Relaxed structures from a DFT study of an O vacancy near the interface of amorphous HfO2 on amorphous InGaZnO4

They can include metastable forms and reference structures, such as a clean host or a free molecule. Learned potentials proposed many of the starting structures, and made any amorphous part.

A periodic cell (Ga20Hf40In20O159Zn20, charge +2), relaxed in r2SCAN:
259
Lattice="11 0 0 0 11 0 0 0 26.3517" pbc="T T T"
O 7.778 1.021 0.02
O 6.011 8.357 0.002
O 5.146 0.075 0.405
O 4.426 5.615 0.422
In 9.407 2.194 0.799
Ga 0.968 4.378 0.764
O 3.463 8.119 0.761
Zn 5.303 1.997 0.981
O 10.614 5.762 0.96
O 0.314 8.413 1.167
Zn 6.932 7.333 1.397
O 7.4 9.762 1.522
O 8.859 7.414 1.635
O 7.204 5.336 1.71
In 4.99 9.496 1.748
In 1.97 1.071 1.802
In 9.482 9.551 1.804
Zn 7.268 0.592 2.078
O 0.994 2.931 2.092
O 1.87 5.452 2.064
O 3.755 2.143 2.21
Ga 9.035 5.532 2.16
In 3.696 6.515 2.228
O 6.743 2.425 2.319
Ga 0.634 6.917 2.377
O 9.324 0.739 2.482
O 9.326 3.676 2.599
O 3.242 10.417 2.562
O 5.439 7.665 2.738
Zn 2.926 3.705 2.973
Zn 6.191 4.159 2.963
O 1.937 7.822 3.271
O 5.828 10.827 3.413
O 4.499 4.837 3.502
O 1.111 0.267 3.623
O 10.374 6.078 3.571
Ga 1.986 9.576 3.644
Zn 4.253 0.892 3.669
In 0.132 3.965 3.794
O 10.038 9.256 3.821
Zn 8.221 2.483 3.853
In 10.207 0.294 4.509
O 7.708 6.011 4.51
O 1.984 4.031 4.671
In 5.827 7.203 4.744
In 9.137 7.588 4.661
Ga 6.862 10.388 4.838
O 3.73 6.892 4.948
O 6.78 3.295 4.968
O 7.304 8.659 5
O 10.293 2.586 5.121
O 8.203 0.708 5.157
O 3.715 1.697 5.335
O 2.573 9.651 5.387
In 3.648 4.887 5.578
Ga 7.28 4.813 5.87
Zn 5.421 2.152 6.039
In 2.124 0.612 6.196
Ga 3.118 8.075 6.18
O 5.999 0.112 6.312
O 5.673 5.619 6.303
O 0.134 10.682 6.38
O 9.915 7.532 6.579
O 4.859 8.46 6.798
Ga 10.664 3.057 6.89
Zn 0.38 8.765 6.932
Ga 7.76 0.982 7.057
O 1.842 7.477 7.327
O 0.085 4.775 7.396
O 8.356 4.869 7.363
Ga 4.95 10.147 7.511
O 1.01 1.907 7.6
O 6.494 2.275 7.647
O 3.289 4.543 7.586
O 9.226 2.157 7.705
Ga 9.749 6.08 7.656
Zn 5.652 6.93 7.76
O 3.227 10.756 7.807
O 8.537 10.545 7.936
Zn 1.739 5.639 8.112
In 10.428 0.399 8.401
O 7.3 7.234 8.701
O 0.626 9.556 8.844
In 7.815 3.465 8.919
O 5.87 10.451 9.038
Zn 2.009 2.299 9.188
In 7.625 9.187 9.233
Ga 4.209 4.546 9.28
O 4.55 6.449 9.268
O 10.331 6.677 9.35
Ga 2.417 10.014 9.328
Zn 5.499 1.413 9.44
O 3.931 2.685 9.535
O 6.115 4.471 10.011
O 3.705 8.917 10.008
O 2.404 5.432 10.098
Ga 10.926 8.358 10.118
O 7.189 1.959 10.249
O 2.127 0.491 10.312
O 10.088 0.908 10.367
O 9.071 3.974 10.542
In 6.359 6.594 10.575
Ga 3.194 7.157 10.559
O 9.292 9.036 10.597
Ga 9.65 5.701 10.789
O 1.327 2.788 10.941
O 1.444 7.952 11.079
O 6.527 8.769 11.067
Ga 4.975 9.845 11.136
O 5.051 0.681 11.285
In 8.318 0.656 11.356
Zn 0.618 0.601 11.567
In 3.38 1.845 11.587
Ga 1.706 4.434 11.641
O 8.201 6.428 11.628
Zn 6.742 3.329 11.698
O 0.011 5.233 11.918
O 4.563 6.754 11.89
O 3.498 3.935 12.111
In 9.864 3.234 12.435
In 8.581 8.446 12.554
O 0.247 9.93 12.552
O 4.268 9.43 12.8
O 7.919 2.17 12.866
Ga 4.463 5.23 12.891
Ga 1.054 8.323 12.981
O 8.05 10.5 13.008
O 6.183 4.524 13.141
O 10.757 1.542 13.174
O 2.632 1.003 13.326
O 2.01 6.678 13.445
O 10.389 7.477 13.361
Zn 5.521 8.242 13.517
O 1.167 3.901 13.585
Zn 7.761 5.781 13.719
O 7.221 7.611 13.841
O 9.38 4.59 13.979
Zn 10.251 10.706 13.952
Hf 0.213 5.712 14.131
Zn 3.28 10.313 14.156
Hf 1.407 2.107 14.461
Hf 7.395 0.96 14.61
O 4.246 5.502 14.717
O 1.844 8.847 14.732
O 5.627 2.243 15.044
Hf 2.976 7.115 15.27
O 4.692 8.203 15.329
Hf 5.661 4.22 15.385
O 8.939 10.871 15.378
O 0.637 0.299 15.507
O 8.4 2.348 15.707
O 7.327 5.197 15.68
O 6.067 10.823 15.716
O 2.85 2.605 15.84
O 1.627 5.641 15.832
O 0.063 2.78 15.922
O 10.175 6.004 15.909
O 3.325 10.721 16.06
Hf 9.167 4.255 16.192
Hf 4.492 1.257 16.505
Hf 9.969 1.145 16.566
Hf 1.278 9.722 16.7
Hf 5.816 9.04 16.775
O 7.484 8.033 16.913
O 2.375 7.842 17.135
O 10.778 8.251 17.123
O 5.354 4.26 17.319
Hf 0.568 6.4 17.44
Hf 1.731 3.341 17.469
O 10.852 4.324 17.65
O 10.438 10.592 17.823
O 5.056 7.393 17.908
O 5.809 1.456 18.031
O 8.278 4.599 17.963
Hf 6.71 6.091 18.124
Hf 9.005 8.742 18.119
O 9.293 1.976 18.292
O 3.427 2.262 18.259
O 2.214 10.247 18.344
O 5.057 9.905 18.525
O 7.913 10.383 18.547
O 2.081 5.124 18.556
O 0.985 1.967 18.655
Hf 3.505 8.475 18.983
Hf 5.174 3.205 19.127
O 8.08 7.166 19.174
Hf 9.783 3.779 19.299
O 10.554 6.104 19.316
Hf 9.623 0.421 19.626
Hf 6.261 0.238 19.727
Hf 2.499 0.83 19.659
O 5.793 5.27 19.685
O 1.629 7.749 19.683
O 9.935 8.882 19.98
O 6.79 2.502 20.154
O 4.502 1.252 20.378
Hf 1.345 5.745 20.366
O 0.46 0.152 20.61
O 8.602 4.784 20.551
O 2.933 9.893 20.605
O 0.386 4.015 20.74
O 4.227 7.576 20.658
O 9.642 2.195 20.761
O 4.105 3.813 20.77
O 8.056 0.165 20.9
Hf 9.216 6.711 20.885
Hf 0.758 9.1 21.027
O 2.211 1.965 21.392
O 5.923 9.908 21.427
Hf 4.619 5.685 21.552
Hf 7.467 3.562 21.711
O 0.117 7.007 21.752
O 7.83 7.82 21.829
Hf 0.321 2.238 21.868
O 2.502 5.907 21.991
Hf 4.112 9.191 22.198
Hf 4.067 2.299 22.282
O 6.454 5.231 22.272
Hf 7.842 9.77 22.353
O 2.03 8.651 22.614
O 10.014 9.559 22.571
O 3.957 0.158 22.854
O 6.1 2.402 22.851
O 8.916 5.675 22.874
O 4.099 4.245 23.186
O 5.001 7.449 23.16
O 8.635 2.953 23.254
Hf 1.443 6.918 23.442
O 0.546 0.829 23.483
O 0.331 3.405 23.548
Hf 7.229 6.73 23.557
O 8.462 0.159 23.977
O 7.284 8.759 24.098
O 3.197 2.09 24.314
Hf 9.642 4.477 24.364
Hf 10.327 10.431 24.352
O 6.052 0.259 24.477
Hf 7.264 1.97 24.516
O 0.016 6.055 24.665
O 2.87 6.281 24.731
O 3.686 9.257 24.73
O 5.877 5.788 24.849
O 0.498 8.609 24.846
Hf 4.075 0.253 24.859
Hf 1.111 2.116 25.006
Hf 3.98 4.281 25.145
O 8.471 6.332 25.284
Hf 4.524 7.326 25.306
O 5.556 3.01 25.689
O 8.228 3.559 25.65
Hf 7.184 10.033 25.735
O 9.227 9.344 25.927
O 10.744 0.853 25.975
O 10.739 3.435 26.016
O 2.272 3.64 26.038
Hf 10.059 7.343 25.976
O 2.278 0.336 26.178
Zn 6.773 4.753 26.247
In 1.95 9.195 26.249

A periodic cell (Ga20Hf40In20O159Zn20, charge +2), relaxed in r2SCAN:
259
Lattice="11 0 0 0 11 0 0 0 26.3517" pbc="T T T"
O 7.913 1.052 0.072
O 6.057 8.407 0.101
In 1.726 9.288 0.204
O 4.41 5.69 0.426
O 5.179 0.132 0.465
Ga 0.911 4.3 0.725
O 3.442 8.275 0.68
In 9.592 2.13 0.893
Zn 5.252 2.06 0.958
O 10.454 5.654 0.984
O 0.205 8.076 1.161
O 7.617 9.777 1.538
In 1.991 1.076 1.619
Zn 6.989 7.487 1.577
O 7.197 5.417 1.685
In 4.9 9.57 1.772
In 9.684 9.576 1.896
Zn 7.247 0.609 2.017
O 0.747 2.761 2.003
O 1.859 5.312 1.997
O 0.771 10.419 2.109
O 3.679 2.19 2.189
In 3.663 6.579 2.161
O 6.6 2.446 2.348
Ga 8.983 5.507 2.292
O 8.789 7.451 2.327
Ga 0.603 6.707 2.409
O 9.256 0.85 2.682
O 9.234 3.656 2.716
O 5.361 7.759 2.769
O 3.213 10.531 2.756
Zn 2.982 3.793 2.926
Zn 6.163 4.248 2.891
O 1.99 7.712 3.095
Ga 1.809 9.476 3.43
O 5.839 10.88 3.384
O 4.504 4.942 3.493
Zn 4.25 0.965 3.685
O 10.459 5.928 3.684
Zn 8.037 2.436 3.792
In 0.118 3.846 3.798
O 10.216 9.315 3.979
O 7.63 5.975 4.517
In 9.073 7.595 4.54
In 10.061 0.313 4.639
O 2.01 3.997 4.598
In 5.76 7.202 4.746
Ga 6.779 10.389 4.856
O 6.702 3.266 5.023
O 3.643 6.92 4.955
O 7.252 8.668 5.007
O 8.095 0.729 5.229
O 10.547 2.399 5.184
O 2.221 9.654 5.247
O 3.643 1.666 5.379
In 3.588 4.925 5.582
Ga 7.203 4.807 5.883
Zn 5.36 2.154 6.07
Ga 2.988 8.152 6.105
O 5.908 0.114 6.328
In 2.08 0.612 6.292
O 5.598 5.632 6.312
O 0.072 10.747 6.421
O 9.842 7.528 6.501
O 4.746 8.491 6.736
Ga 10.686 3.028 6.938
Zn 0.281 8.785 6.861
Ga 7.695 0.995 7.101
O 1.764 7.512 7.296
O 0.063 4.773 7.356
O 8.305 4.88 7.363
Ga 4.902 10.129 7.535
O 3.227 4.542 7.589
Ga 9.719 6.081 7.586
O 0.996 1.892 7.703
O 9.196 2.175 7.705
O 6.437 2.273 7.691
Zn 5.549 6.975 7.74
O 3.144 10.639 7.791
O 8.491 10.571 7.975
Zn 1.703 5.68 8.105
In 10.378 0.415 8.463
O 7.205 7.27 8.673
O 0.565 9.565 8.829
In 7.785 3.486 8.923
O 5.819 10.453 9.05
In 7.586 9.193 9.247
Zn 1.999 2.3 9.256
Ga 4.17 4.551 9.277
O 4.5 6.449 9.261
O 10.291 6.667 9.305
Ga 2.353 9.971 9.366
Zn 5.484 1.422 9.46
O 3.914 2.689 9.549
O 6.088 4.482 10.006
O 3.684 8.91 10.018
O 2.37 5.426 10.106
Ga 10.883 8.34 10.08
O 2.128 0.474 10.333
O 7.177 1.971 10.26
O 10.066 0.944 10.42
O 9.052 3.973 10.543
In 6.334 6.6 10.559
Ga 3.17 7.149 10.568
O 9.268 9.041 10.589
Ga 9.637 5.699 10.771
O 1.319 2.774 11.001
O 1.413 7.973 11.043
O 6.504 8.776 11.078
Ga 4.948 9.846 11.142
O 5.053 0.681 11.306
In 8.283 0.66 11.378
Zn 0.619 0.622 11.595
In 3.389 1.847 11.617
O 8.19 6.443 11.602
Zn 6.744 3.345 11.702
Ga 1.702 4.438 11.667
O 10.995 5.235 11.908
O 4.552 6.753 11.881
O 3.504 3.94 12.112
In 9.862 3.234 12.433
In 8.577 8.452 12.553
O 0.24 9.944 12.555
O 4.25 9.423 12.806
O 7.917 2.181 12.877
Ga 4.469 5.236 12.892
Ga 1.049 8.338 12.966
O 8.024 10.499 13.022
O 6.19 4.535 13.141
O 10.759 1.56 13.207
O 2.633 1.007 13.345
O 2.01 6.699 13.415
O 10.385 7.49 13.351
Zn 5.53 8.258 13.517
O 1.179 3.927 13.593
Zn 7.766 5.784 13.719
O 7.223 7.611 13.839
O 9.387 4.599 13.978
Zn 10.275 10.71 13.975
Hf 0.211 5.734 14.127
Zn 3.283 10.321 14.171
Hf 1.416 2.13 14.473
Hf 7.406 0.969 14.62
O 4.253 5.517 14.715
O 1.846 8.861 14.726
O 5.642 2.257 15.053
Hf 2.985 7.14 15.254
O 4.709 8.215 15.331
Hf 5.668 4.234 15.396
O 8.951 10.873 15.383
O 0.658 0.31 15.515
O 8.419 2.355 15.711
O 7.341 5.201 15.681
O 6.079 10.832 15.721
O 2.869 2.617 15.847
O 1.637 5.675 15.808
O 0.079 2.787 15.932
O 10.186 6.016 15.909
O 3.339 10.73 16.072
Hf 9.187 4.262 16.192
Hf 4.518 1.263 16.516
Hf 9.985 1.15 16.565
Hf 1.307 9.736 16.713
Hf 5.842 9.043 16.777
O 7.52 8.055 16.92
O 2.404 7.856 17.128
O 10.806 8.261 17.128
O 5.376 4.271 17.329
Hf 0.6 6.412 17.434
Hf 1.762 3.343 17.485
O 10.889 4.341 17.641
O 10.473 10.604 17.828
O 5.093 7.404 17.91
O 5.85 1.463 18.028
O 8.31 4.615 17.965
Hf 6.749 6.106 18.133
Hf 9.043 8.754 18.13
O 9.333 1.996 18.289
O 3.467 2.266 18.261
O 2.242 10.254 18.359
O 2.12 5.136 18.543
O 5.099 9.919 18.528
O 7.962 10.405 18.564
O 1.025 1.981 18.682
Hf 3.547 8.489 18.995
Hf 5.216 3.208 19.133
O 8.122 7.178 19.182
Hf 9.826 3.804 19.294
O 10.599 6.11 19.317
Hf 9.659 0.442 19.627
Hf 6.311 0.246 19.736
Hf 2.558 0.836 19.672
O 5.846 5.284 19.691
O 1.674 7.758 19.683
O 9.985 8.88 19.985
O 6.841 2.489 20.149
O 4.559 1.265 20.369
Hf 1.401 5.754 20.363
O 0.489 0.169 20.619
O 8.648 4.796 20.56
O 2.983 9.911 20.617
O 0.438 4.024 20.722
O 4.274 7.591 20.653
O 9.664 2.225 20.753
O 4.164 3.821 20.777
O 8.116 0.167 20.928
Hf 9.274 6.721 20.889
Hf 0.809 9.111 21.026
O 2.271 1.976 21.389
O 5.991 9.911 21.441
Hf 4.698 5.705 21.564
Hf 7.548 3.517 21.706
Hf 0.372 2.236 21.831
O 0.18 7.008 21.753
O 7.891 7.827 21.845
O 2.569 5.917 21.981
Hf 4.189 9.198 22.224
Hf 4.134 2.322 22.29
O 6.534 5.187 22.278
Hf 7.895 9.772 22.382
O 2.083 8.671 22.611
O 10.075 9.527 22.586
O 4.051 0.21 22.814
O 6.175 2.402 22.873
O 8.984 5.679 22.885
O 5.104 7.372 23.086
O 8.728 2.9 23.246
O 4.166 4.267 23.202
O 0.582 0.817 23.438
Hf 1.538 6.936 23.43
O 0.414 3.401 23.506
Hf 7.267 6.714 23.542
O 8.537 0.12 24.024
O 7.29 8.748 24.125
O 3.252 2.093 24.287
Hf 9.693 4.431 24.328
Hf 10.41 10.406 24.35
O 3.982 9.25 24.495
O 6.154 0.287 24.563
Hf 7.332 1.994 24.558
O 0.114 6.013 24.642
O 2.964 6.317 24.709
Hf 4.161 0.222 24.816
Hf 1.198 2.095 24.928
O 5.912 5.831 24.875
O 0.608 8.611 24.885
Hf 4.019 4.335 25.158
O 8.505 6.35 25.299
Hf 4.597 7.405 25.279
O 8.259 3.601 25.603
O 5.593 3.063 25.695
Hf 7.307 10.011 25.772
O 10.757 3.373 25.934
Hf 10.16 7.277 25.881
O 9.325 9.271 25.93
O 10.877 0.811 25.969
O 2.303 3.613 26.049
O 2.398 0.276 26.053
Zn 6.883 4.833 26.224

A periodic cell (Ga20Hf40In20O159Zn20), relaxed in r2SCAN:
259
Lattice="11 0 0 0 11 0 0 0 26.3517" pbc="T T T"
O 7.891 1.049 0.056
O 6.069 8.395 0.109
In 1.728 9.294 0.215
O 4.393 5.711 0.43
O 5.162 0.087 0.473
Ga 0.91 4.289 0.724
O 3.454 8.283 0.68
In 9.562 2.143 0.902
O 10.45 5.633 0.93
Zn 5.322 2.025 0.997
O 0.213 8.02 1.118
O 7.636 9.787 1.542
Zn 6.994 7.521 1.617
In 2.003 1.04 1.728
O 7.194 5.425 1.713
In 4.824 9.586 1.847
In 9.71 9.598 1.879
O 0.795 10.345 1.915
O 0.795 2.771 1.995
O 1.873 5.301 1.986
Zn 7.312 0.603 2.103
O 3.721 2.154 2.182
In 3.676 6.56 2.215
Ga 9.003 5.513 2.252
O 8.81 7.468 2.301
O 6.687 2.419 2.372
Ga 0.636 6.703 2.384
O 9.324 0.81 2.635
O 9.271 3.652 2.613
O 5.365 7.767 2.793
Zn 2.988 3.741 2.933
O 3.141 10.498 2.902
Zn 6.238 4.192 2.969
O 2.004 7.723 3.067
O 5.846 10.858 3.4
O 4.53 4.878 3.471
Ga 1.59 9.453 3.513
O 10.471 5.934 3.638
Zn 4.257 0.958 3.74
In 0.132 3.861 3.792
Zn 8.238 2.468 3.925
O 10.446 9.276 3.911
O 7.683 6.016 4.533
In 9.166 7.612 4.519
In 10.368 0.432 4.611
O 2.011 3.995 4.599
In 5.808 7.233 4.774
Ga 6.894 10.416 4.83
O 3.681 6.843 4.946
O 6.791 3.315 5.014
O 7.338 8.683 4.96
O 8.249 0.689 5.218
O 10.097 2.781 5.211
O 2.044 9.469 5.346
O 3.744 1.802 5.377
In 3.665 4.829 5.562
Ga 7.28 4.847 5.899
In 1.954 0.68 6.029
Zn 5.435 2.211 6.061
Ga 2.987 8.06 6.092
O 5.996 0.125 6.298
O 5.651 5.641 6.322
O 9.901 7.519 6.49
O 10.908 10.682 6.574
O 4.757 8.508 6.678
Zn 0.356 8.794 6.847
Ga 10.601 3.105 6.967
Ga 7.747 1.004 7.072
O 8.326 4.914 7.417
O 1.826 7.482 7.383
Ga 4.857 10.194 7.424
O 0.066 4.807 7.475
O 0.942 1.947 7.631
O 3.275 4.532 7.583
Ga 9.74 6.123 7.624
O 3.098 10.729 7.642
O 6.457 2.272 7.693
Zn 5.522 7 7.734
O 9.171 2.194 7.779
Zn 1.741 5.654 8.09
O 8.419 10.643 8.119
In 10.377 0.417 8.483
O 7.176 7.291 8.685
In 7.774 3.48 8.932
O 0.577 9.549 8.891
O 5.695 10.429 9.02
Zn 2.003 2.297 9.161
Ga 2.366 10.023 9.222
Ga 4.183 4.549 9.27
O 4.492 6.463 9.265
In 7.52 9.214 9.263
Zn 5.48 1.4 9.429
O 10.23 6.714 9.361
O 3.916 2.687 9.543
O 6.075 4.49 10.016
O 3.605 8.916 9.996
O 2.388 5.407 10.114
Ga 10.873 8.366 10.128
O 2.147 0.485 10.271
O 7.147 1.97 10.282
O 10.071 0.971 10.449
O 8.995 3.985 10.595
In 6.313 6.605 10.553
Ga 3.132 7.154 10.551
O 9.236 9.069 10.628
Ga 9.614 5.705 10.795
O 1.33 2.764 10.957
O 1.373 7.887 11.102
O 6.447 8.786 11.086
Ga 4.877 9.85 11.097
O 5.047 0.672 11.307
In 8.273 0.637 11.357
Zn 0.647 0.616 11.562
In 3.379 1.845 11.566
Ga 1.695 4.42 11.641
O 8.161 6.446 11.63
Zn 6.745 3.338 11.706
O 10.986 5.213 11.914
O 4.53 6.751 11.888
O 3.489 3.922 12.136
In 9.853 3.214 12.428
In 8.558 8.449 12.57
O 0.274 9.948 12.555
O 4.192 9.408 12.776
O 7.918 2.162 12.887
Ga 4.456 5.227 12.888
Ga 1.048 8.324 12.976
O 8.034 10.501 13.033
O 6.179 4.526 13.147
O 10.775 1.557 13.209
O 2.635 1.011 13.32
O 10.375 7.484 13.368
O 2.001 6.684 13.456
Zn 5.489 8.242 13.462
O 1.179 3.919 13.592
Zn 7.753 5.786 13.708
O 7.188 7.616 13.849
O 9.38 4.589 13.981
Zn 10.277 10.718 13.951
Hf 0.211 5.717 14.127
Zn 3.267 10.32 14.153
Hf 1.43 2.126 14.459
Hf 7.419 0.962 14.618
O 4.25 5.507 14.719
O 1.838 8.851 14.743
O 5.653 2.251 15.059
Hf 2.98 7.123 15.267
O 4.698 8.208 15.311
Hf 5.667 4.229 15.392
O 8.973 10.875 15.381
O 0.674 0.312 15.517
O 8.431 2.349 15.716
O 7.34 5.197 15.676
O 6.09 10.824 15.719
O 2.882 2.614 15.842
O 1.641 5.643 15.833
O 0.093 2.791 15.928
O 10.19 6.01 15.911
O 3.352 10.725 16.057
Hf 9.185 4.259 16.189
Hf 4.523 1.258 16.514
Hf 10.005 1.152 16.566
Hf 1.302 9.729 16.71
Hf 5.832 9.03 16.756
O 7.513 8.046 16.919
O 2.397 7.846 17.136
O 10.8 8.254 17.127
O 5.379 4.267 17.329
Hf 0.595 6.405 17.443
Hf 1.764 3.348 17.472
O 10.883 4.333 17.648
O 10.478 10.598 17.821
O 5.084 7.393 17.898
O 5.85 1.459 18.029
O 8.305 4.609 17.961
Hf 6.742 6.099 18.135
Hf 9.037 8.746 18.13
O 9.332 1.983 18.292
O 3.469 2.27 18.259
O 2.251 10.254 18.346
O 5.104 9.908 18.514
O 2.114 5.135 18.552
O 7.962 10.399 18.556
O 1.027 1.972 18.653
Hf 3.543 8.488 18.999
Hf 5.216 3.204 19.141
O 8.115 7.173 19.186
Hf 9.822 3.787 19.298
O 10.588 6.114 19.318
Hf 9.661 0.425 19.63
Hf 6.309 0.237 19.736
Hf 2.558 0.833 19.669
O 5.841 5.282 19.691
O 1.665 7.761 19.684
O 9.978 8.9 19.973
O 6.843 2.49 20.151
O 4.559 1.26 20.363
Hf 1.39 5.757 20.371
O 0.502 0.162 20.603
O 8.639 4.782 20.551
O 4.266 7.583 20.649
O 2.992 9.912 20.608
O 0.43 4.023 20.716
O 9.677 2.206 20.755
O 4.167 3.817 20.784
O 8.108 0.163 20.919
Hf 9.262 6.701 20.903
Hf 0.796 9.112 21.032
O 2.271 1.981 21.375
O 5.987 9.907 21.432
Hf 4.686 5.707 21.579
Hf 7.536 3.521 21.722
O 0.17 7.011 21.749
Hf 0.377 2.23 21.847
O 7.893 7.822 21.849
O 2.558 5.917 21.983
Hf 4.186 9.202 22.237
Hf 4.129 2.317 22.305
O 6.524 5.189 22.28
Hf 7.896 9.771 22.386
O 2.083 8.674 22.598
O 10.071 9.536 22.564
O 4.047 0.205 22.819
O 6.165 2.4 22.868
O 8.97 5.664 22.873
O 5.101 7.37 23.084
O 4.162 4.272 23.209
O 8.716 2.9 23.251
O 0.599 0.807 23.426
Hf 1.538 6.947 23.446
O 0.404 3.392 23.506
Hf 7.255 6.717 23.556
O 8.522 0.121 23.999
O 7.269 8.755 24.118
O 3.254 2.09 24.271
Hf 9.688 4.426 24.34
Hf 10.395 10.414 24.357
O 3.97 9.25 24.497
O 6.133 0.295 24.574
Hf 7.32 1.992 24.575
O 0.101 6.018 24.611
O 2.962 6.333 24.704
Hf 4.142 0.224 24.84
O 5.903 5.827 24.885
O 0.609 8.62 24.87
Hf 1.195 2.072 24.954
Hf 4.026 4.341 25.173
O 8.496 6.34 25.283
Hf 4.595 7.413 25.319
O 8.242 3.61 25.603
O 5.584 3.052 25.712
Hf 7.278 10.014 25.798
O 10.822 0.807 25.911
O 10.752 3.353 25.928
Hf 10.156 7.282 25.867
O 9.308 9.262 25.904
O 2.289 3.642 26.005
O 2.386 0.337 26.067
Zn 6.876 4.845 26.257
